Relaxed crystal structures

La2Rh3Al (R-3m), relaxed in r2SCAN:
{"group": "R-3m", "cell": {"a": 5.814, "c": 11.788}, "sites": [["La", "6c", 0, 0, 0.3644], ["Rh", "9d", 0.5, 0, 0.5], ["Al", "3a", 0, 0, 0]]}

W7Rh2Al (P4/mmm), relaxed in r2SCAN:
{"group": "P4/mmm", "cell": {"a": 3.156, "c": 15.368}, "sites": [["Al", "1a", 0, 0, 0], ["Rh", "2h", 0.5, 0.5, 0.092], ["W", "2g", 0, 0, 0.1945], ["W", "2h", 0.5, 0.5, 0.2936], ["W", "2g", 0, 0, 0.3968], ["W", "1d", 0.5, 0.5, 0.5]]}

Fe7Rh2Al (P4/mmm), relaxed in r2SCAN:
{"group": "P4/mmm", "cell": {"a": 2.912, "c": 14.578}, "sites": [["Al", "1a", 0, 0, 0], ["Rh", "2h", 0.5, 0.5, 0.1042], ["Fe", "2g", 0, 0, 0.2109], ["Fe", "2h", 0.5, 0.5, 0.3083], ["Fe", "2g", 0, 0, 0.4038], ["Fe", "1d", 0.5, 0.5, 0.5]]}

Fe7Rh2Al (P4/mmm), relaxed in PBEsol:
{"group": "P4/mmm", "cell": {"a": 2.857, "c": 14.474}, "sites": [["Al", "1a", 0, 0, 0], ["Rh", "2h", 0.5, 0.5, 0.1068], ["Fe", "2g", 0, 0, 0.2159], ["Fe", "2h", 0.5, 0.5, 0.311], ["Fe", "2g", 0, 0, 0.4057], ["Fe", "1d", 0.5, 0.5, 0.5]]}

Mo31Rh5Al4 (P4/mmm), relaxed in r2SCAN:
{"group": "P4/mmm", "cell": {"a": 3.127, "c": 62.135}, "sites": [["Rh", "1a", 0, 0, 0], ["Al", "2h", 0.5, 0.5, 0.0232], ["Rh", "2g", 0, 0, 0.0463], ["Al", "2h", 0.5, 0.5, 0.0696], ["Rh", "2g", 0, 0, 0.0927], ["Mo", "2h", 0.5, 0.5, 0.1192], ["Mo", "2g", 0, 0, 0.1433], ["Mo", "2h", 0.5, 0.5, 0.1688], ["Mo", "2g", 0, 0, 0.1941], ["Mo", "2h", 0.5, 0.5, 0.2199], ["Mo", "2g", 0, 0, 0.2451], ["Mo", "2h", 0.5, 0.5, 0.2708], ["Mo", "2g", 0, 0, 0.2961], ["Mo", "2h", 0.5, 0.5, 0.3217], ["Mo", "2g", 0, 0, 0.3471], ["Mo", "2h", 0.5, 0.5, 0.3726], ["Mo", "2g", 0, 0, 0.398], ["Mo", "2h", 0.5, 0.5, 0.4236], ["Mo", "2g", 0, 0, 0.449], ["Mo", "2h", 0.5, 0.5, 0.4745], ["Mo", "1b", 0, 0, 0.5]]}

Cr31Rh5Al4 (P4/mmm), relaxed in r2SCAN:
{"group": "P4/mmm", "cell": {"a": 2.967, "c": 59.53}, "sites": [["Rh", "1a", 0, 0, 0], ["Al", "2h", 0.5, 0.5, 0.0252], ["Rh", "2g", 0, 0, 0.0499], ["Al", "2h", 0.5, 0.5, 0.0759], ["Rh", "2g", 0, 0, 0.0996], ["Cr", "2h", 0.5, 0.5, 0.1278], ["Cr", "2g", 0, 0, 0.1516], ["Cr", "2h", 0.5, 0.5, 0.1767], ["Cr", "2g", 0, 0, 0.2014], ["Cr", "2h", 0.5, 0.5, 0.2264], ["Cr", "2g", 0, 0, 0.2512], ["Cr", "2h", 0.5, 0.5, 0.2761], ["Cr", "2g", 0, 0, 0.301], ["Cr", "2h", 0.5, 0.5, 0.3259], ["Cr", "2g", 0, 0, 0.3507], ["Cr", "2h", 0.5, 0.5, 0.3756], ["Cr", "2g", 0, 0, 0.4005], ["Cr", "2h", 0.5, 0.5, 0.4254], ["Cr", "2g", 0, 0, 0.4502], ["Cr", "2h", 0.5, 0.5, 0.4751], ["Cr", "1b", 0, 0, 0.5]]}

Mo63Rh9Al8 (P4/mmm), relaxed in r2SCAN:
{"group": "P4/mmm", "cell": {"a": 3.129, "c": 124.467}, "sites": [["Rh", "1a", 0, 0, 0], ["Rh", "2h", 0.5, 0.5, 0.0127], ["Al", "2g", 0, 0, 0.0234], ["Rh", "2h", 0.5, 0.5, 0.0356], ["Al", "2g", 0, 0, 0.047], ["Rh", "2h", 0.5, 0.5, 0.0587], ["Al", "2g", 0, 0, 0.0704], ["Rh", "2h", 0.5, 0.5, 0.082], ["Al", "2g", 0, 0, 0.0937], ["Mo", "2h", 0.5, 0.5, 0.1066], ["Mo", "2g", 0, 0, 0.1183], ["Mo", "2h", 0.5, 0.5, 0.1314], ["Mo", "2g", 0, 0, 0.1438], ["Mo", "2h", 0.5, 0.5, 0.1568], ["Mo", "2g", 0, 0, 0.1693], ["Mo", "2h", 0.5, 0.5, 0.1822], ["Mo", "2g", 0, 0, 0.1947], ["Mo", "2h", 0.5, 0.5, 0.2075], ["Mo", "2g", 0, 0, 0.2202], ["Mo", "2h", 0.5, 0.5, 0.233], ["Mo", "2g", 0, 0, 0.2456], ["Mo", "2h", 0.5, 0.5, 0.2584], ["Mo", "2g", 0, 0, 0.2711], ["Mo", "2h", 0.5, 0.5, 0.2838], ["Mo", "2g", 0, 0, 0.2965], ["Mo", "2h", 0.5, 0.5, 0.3092], ["Mo", "2g", 0, 0, 0.322], ["Mo", "2h", 0.5, 0.5, 0.3347], ["Mo", "2g", 0, 0, 0.3474], ["Mo", "2h", 0.5, 0.5, 0.3601], ["Mo", "2g", 0, 0, 0.3728], ["Mo", "2h", 0.5, 0.5, 0.3855], ["Mo", "2g", 0, 0, 0.3983], ["Mo", "2h", 0.5, 0.5, 0.411], ["Mo", "2g", 0, 0, 0.4237], ["Mo", "2h", 0.5, 0.5, 0.4364], ["Mo", "2g", 0, 0, 0.4491], ["Mo", "2h", 0.5, 0.5, 0.4618], ["Mo", "2g", 0, 0, 0.4746], ["Mo", "2h", 0.5, 0.5, 0.4873], ["Mo", "1b", 0, 0, 0.5]]}

Mo31Rh5Al4 (P4/nmm), relaxed in r2SCAN:
{"group": "P4/nmm", "origin": 2, "cell": {"a": 3.126, "c": 124.43}, "sites": [["Rh", "2c", 0.25, 0.25, 0.0072], ["Al", "2c", 0.75, 0.75, 0.0174], ["Rh", "2c", 0.25, 0.25, 0.0299], ["Al", "2c", 0.75, 0.75, 0.0411], ["Rh", "2c", 0.25, 0.25, 0.0529], ["Al", "2c", 0.75, 0.75, 0.0644], ["Rh", "2c", 0.25, 0.25, 0.076], ["Al", "2c", 0.75, 0.75, 0.0877], ["Rh", "2c", 0.25, 0.25, 0.0992], ["Mo", "2c", 0.75, 0.75, 0.1124], ["Mo", "2c", 0.25, 0.25, 0.1245], ["Mo", "2c", 0.75, 0.75, 0.1372], ["Mo", "2c", 0.25, 0.25, 0.1499], ["Mo", "2c", 0.75, 0.75, 0.1627], ["Mo", "2c", 0.25, 0.25, 0.1753], ["Mo", "2c", 0.75, 0.75, 0.1881], ["Mo", "2c", 0.25, 0.25, 0.2008], ["Mo", "2c", 0.75, 0.75, 0.2136], ["Mo", "2c", 0.25, 0.25, 0.2263], ["Mo", "2c", 0.75, 0.75, 0.239], ["Mo", "2c", 0.25, 0.25, 0.2517], ["Mo", "2c", 0.75, 0.75, 0.2645], ["Mo", "2c", 0.25, 0.25, 0.2772], ["Mo", "2c", 0.75, 0.75, 0.2899], ["Mo", "2c", 0.25, 0.25, 0.3027], ["Mo", "2c", 0.75, 0.75, 0.3154], ["Mo", "2c", 0.25, 0.25, 0.3282], ["Mo", "2c", 0.75, 0.75, 0.3409], ["Mo", "2c", 0.25, 0.25, 0.3536], ["Mo", "2c", 0.75, 0.75, 0.3663], ["Mo", "2c", 0.25, 0.25, 0.3791], ["Mo", "2c", 0.75, 0.75, 0.3918], ["Mo", "2c", 0.25, 0.25, 0.4045], ["Mo", "2c", 0.75, 0.75, 0.4172], ["Mo", "2c", 0.25, 0.25, 0.43], ["Mo", "2c", 0.75, 0.75, 0.4427], ["Mo", "2c", 0.25, 0.25, 0.4555], ["Mo", "2c", 0.75, 0.75, 0.4682], ["Mo", "2c", 0.25, 0.25, 0.4809], ["Mo", "2c", 0.75, 0.75, 0.4936]]}

Mo23Rh4Al3 (P4/nmm), relaxed in r2SCAN:
{"group": "P4/nmm", "origin": 2, "cell": {"a": 3.125, "c": 93.331}, "sites": [["Rh", "2c", 0.25, 0.25, 0.0096], ["Al", "2c", 0.75, 0.75, 0.0232], ["Rh", "2c", 0.25, 0.25, 0.0398], ["Al", "2c", 0.75, 0.75, 0.0548], ["Rh", "2c", 0.25, 0.25, 0.0705], ["Al", "2c", 0.75, 0.75, 0.0859], ["Rh", "2c", 0.25, 0.25, 0.1014], ["Mo", "2c", 0.75, 0.75, 0.119], ["Mo", "2c", 0.25, 0.25, 0.1351], ["Mo", "2c", 0.75, 0.75, 0.1521], ["Mo", "2c", 0.25, 0.25, 0.169], ["Mo", "2c", 0.75, 0.75, 0.1861], ["Mo", "2c", 0.25, 0.25, 0.2029], ["Mo", "2c", 0.75, 0.75, 0.22], ["Mo", "2c", 0.25, 0.25, 0.2369], ["Mo", "2c", 0.75, 0.75, 0.2539], ["Mo", "2c", 0.25, 0.25, 0.2708], ["Mo", "2c", 0.75, 0.75, 0.2878], ["Mo", "2c", 0.25, 0.25, 0.3048], ["Mo", "2c", 0.75, 0.75, 0.3218], ["Mo", "2c", 0.25, 0.25, 0.3388], ["Mo", "2c", 0.75, 0.75, 0.3557], ["Mo", "2c", 0.25, 0.25, 0.3727], ["Mo", "2c", 0.75, 0.75, 0.3896], ["Mo", "2c", 0.25, 0.25, 0.4067], ["Mo", "2c", 0.75, 0.75, 0.4236], ["Mo", "2c", 0.25, 0.25, 0.4406], ["Mo", "2c", 0.75, 0.75, 0.4575], ["Mo", "2c", 0.25, 0.25, 0.4746], ["Mo", "2c", 0.75, 0.75, 0.4915]]}

Cr10Rh3Al2 (I4/mmm), relaxed in r2SCAN:
{"group": "I4/mmm", "cell": {"a": 3.007, "c": 45.005}, "sites": [["Rh", "2a", 0, 0, 0], ["Cr", "4e", 0, 0, 0.4655], ["Cr", "4e", 0, 0, 0.0664], ["Cr", "4e", 0, 0, 0.4009], ["Cr", "4e", 0, 0, 0.1329], ["Cr", "4e", 0, 0, 0.3365], ["Al", "4e", 0, 0, 0.2014], ["Rh", "4e", 0, 0, 0.2715]]}

Cr46Rh7Al6 (I4/mmm), relaxed in r2SCAN:
{"group": "I4/mmm", "cell": {"a": 2.964, "c": 175.79}, "sites": [["Rh", "2a", 0, 0, 0], ["Cr", "4e", 0, 0, 0.4909], ["Cr", "4e", 0, 0, 0.0172], ["Cr", "4e", 0, 0, 0.4743], ["Cr", "4e", 0, 0, 0.034], ["Cr", "4e", 0, 0, 0.4575], ["Cr", "4e", 0, 0, 0.0509], ["Cr", "4e", 0, 0, 0.4407], ["Cr", "4e", 0, 0, 0.0677], ["Cr", "4e", 0, 0, 0.4238], ["Cr", "4e", 0, 0, 0.0846], ["Cr", "4e", 0, 0, 0.407], ["Cr", "4e", 0, 0, 0.1014], ["Cr", "4e", 0, 0, 0.3902], ["Cr", "4e", 0, 0, 0.1183], ["Cr", "4e", 0, 0, 0.3733], ["Cr", "4e", 0, 0, 0.1351], ["Cr", "4e", 0, 0, 0.3564], ["Cr", "4e", 0, 0, 0.152], ["Cr", "4e", 0, 0, 0.3396], ["Cr", "4e", 0, 0, 0.1688], ["Cr", "4e", 0, 0, 0.3228], ["Cr", "4e", 0, 0, 0.1858], ["Cr", "4e", 0, 0, 0.3065], ["Al", "4e", 0, 0, 0.2026], ["Rh", "4e", 0, 0, 0.289], ["Al", "4e", 0, 0, 0.2196], ["Rh", "4e", 0, 0, 0.2721], ["Al", "4e", 0, 0, 0.2368], ["Rh", "4e", 0, 0, 0.2554]]}

Mo23Rh4Al3 (P4/mmm), relaxed in r2SCAN:
{"group": "P4/mmm", "cell": {"a": 3.122, "c": 93.42}, "sites": [["Mo", "1a", 0, 0, 0], ["Rh", "2h", 0.5, 0.5, 0.0177], ["Al", "2g", 0, 0, 0.0327], ["Rh", "2h", 0.5, 0.5, 0.0483], ["Al", "2g", 0, 0, 0.0637], ["Rh", "2h", 0.5, 0.5, 0.0791], ["Al", "2g", 0, 0, 0.0946], ["Rh", "2h", 0.5, 0.5, 0.1099], ["Mo", "2g", 0, 0, 0.1277], ["Mo", "2h", 0.5, 0.5, 0.1437], ["Mo", "2g", 0, 0, 0.1607], ["Mo", "2h", 0.5, 0.5, 0.1775], ["Mo", "2g", 0, 0, 0.1947], ["Mo", "2h", 0.5, 0.5, 0.2115], ["Mo", "2g", 0, 0, 0.2286], ["Mo", "2h", 0.5, 0.5, 0.2454], ["Mo", "2g", 0, 0, 0.2625], ["Mo", "2h", 0.5, 0.5, 0.2794], ["Mo", "2g", 0, 0, 0.2964], ["Mo", "2h", 0.5, 0.5, 0.3133], ["Mo", "2g", 0, 0, 0.3303], ["Mo", "2h", 0.5, 0.5, 0.3473], ["Mo", "2g", 0, 0, 0.3642], ["Mo", "2h", 0.5, 0.5, 0.3812], ["Mo", "2g", 0, 0, 0.3982], ["Mo", "2h", 0.5, 0.5, 0.4152], ["Mo", "2g", 0, 0, 0.4321], ["Mo", "2h", 0.5, 0.5, 0.4491], ["Mo", "2g", 0, 0, 0.4661], ["Mo", "2h", 0.5, 0.5, 0.483], ["Mo", "1b", 0, 0, 0.5]]}
